Relaxed crystal structures

V3Ni4 (I4/mmm), relaxed in r2SCAN:
{"group": "I4/mmm", "cell": {"a": 2.499, "c": 25.57}, "sites": [["V", "2a", 0, 0, 0], ["V", "4e", 0, 0, 0.1447], ["Ni", "4e", 0, 0, 0.4274], ["Ni", "4e", 0, 0, 0.2841]]}

V3Pt4 (Amm2), relaxed in r2SCAN:
{"group": "Amm2", "cell": {"a": 3.844, "b": 3.848, "c": 27.393}, "sites": [["Pt", "2a", 0, 0, -0.0008], ["Pt", "2b", 0.5, 0, 0.5], ["V", "2b", 0.5, 0, 0.0678], ["Pt", "2a", 0, 0, 0.5715], ["V", "2a", 0, 0, 0.1388], ["Pt", "2b", 0.5, 0, 0.6414], ["V", "2b", 0.5, 0, 0.2123], ["V", "2a", 0, 0, 0.7125], ["Pt", "2a", 0, 0, 0.283], ["Pt", "2b", 0.5, 0, 0.7827], ["V", "2b", 0.5, 0, 0.3532], ["V", "2a", 0, 0, 0.8533], ["Pt", "2a", 0, 0, 0.4211], ["Pt", "2b", 0.5, 0, 0.9195]]}

V3Pt4 (I4/mmm), relaxed in r2SCAN:
{"group": "I4/mmm", "cell": {"a": 2.72, "c": 27.186}, "sites": [["V", "2a", 0, 0, 0], ["V", "4e", 0, 0, 0.1421], ["Pt", "4e", 0, 0, 0.4292], ["Pt", "4e", 0, 0, 0.2903]]}
